Relaxed crystal structures

MnPdSi (P-62m), relaxed in r2SCAN:
{"group": "P-62m", "cell": {"a": 6.414, "c": 3.597}, "sites": [["Mn", "3g", 0.5912, 0, 0.5], ["Pd", "3f", 0.2614, 0, 0], ["Si", "2c", "1/3", "2/3", 0], ["Si", "1b", 0, 0, 0.5]]}

MnPdGe (Pnma), relaxed in r2SCAN:
{"group": "Pnma", "cell": {"a": 6.244, "b": 3.903, "c": 7.563}, "sites": [["Mn", "4c", 0.0363, 0.25, 0.681], ["Pd", "4c", 0.1541, 0.25, 0.0606], ["Ge", "4c", 0.7477, 0.25, 0.1251]]}

Mn3Pd3Ge2 (P-62m), relaxed in r2SCAN:
{"group": "P-62m", "cell": {"a": 6.701, "c": 3.122}, "sites": [["Mn", "3g", 0.6166, 0, 0.5], ["Pd", "3f", 0.2495, 0, 0], ["Ge", "2c", "1/3", "2/3", 0]]}

Mn6Pd6Ge5 (P-62m), relaxed in r2SCAN:
{"group": "P-62m", "cell": {"a": 6.681, "c": 6.685}, "sites": [["Mn", "3f", 0.5958, 0, 0], ["Mn", "3g", 0.612, 0, 0.5], ["Pd", "6i", 0.2565, 0, 0.2711], ["Ge", "4h", "1/3", "2/3", 0.2528], ["Ge", "1a", 0, 0, 0]]}

Mn3Pd3P2 (P-62m), relaxed in r2SCAN:
{"group": "P-62m", "cell": {"a": 6.372, "c": 3.356}, "sites": [["Mn", "3g", 0.6034, 0, 0.5], ["Pd", "3f", 0.2536, 0, 0], ["P", "2c", "1/3", "2/3", 0]]}

Mn7Pd6Ge5 (P-62m), relaxed in r2SCAN:
{"group": "P-62m", "cell": {"a": 6.695, "c": 7.163}, "sites": [["Mn", "3f", 0.5977, 0, 0], ["Mn", "3g", 0.5898, 0, 0.5], ["Mn", "1b", 0, 0, 0.5], ["Pd", "6i", 0.2658, 0, 0.2425], ["Ge", "4h", "1/3", "2/3", 0.2503], ["Ge", "1a", 0, 0, 0]]}

Mn6Pd6Ge5 (P-62m), relaxed in PBE:
{"group": "P-62m", "cell": {"a": 6.678, "c": 6.684}, "sites": [["Mn", "3f", 0.5946, 0, 0], ["Mn", "3g", 0.6062, 0, 0.5], ["Pd", "6i", 0.2546, 0, 0.2741], ["Ge", "4h", "1/3", "2/3", 0.252], ["Ge", "1a", 0, 0, 0]]}

MnPdGe (P-62m), relaxed in PBE:
{"group": "P-62m", "cell": {"a": 6.748, "c": 3.467}, "sites": [["Mn", "3g", 0.6029, 0, 0.5], ["Pd", "3f", 0.2705, 0, 0], ["Ge", "2c", "1/3", "2/3", 0], ["Ge", "1b", 0, 0, 0.5]]}
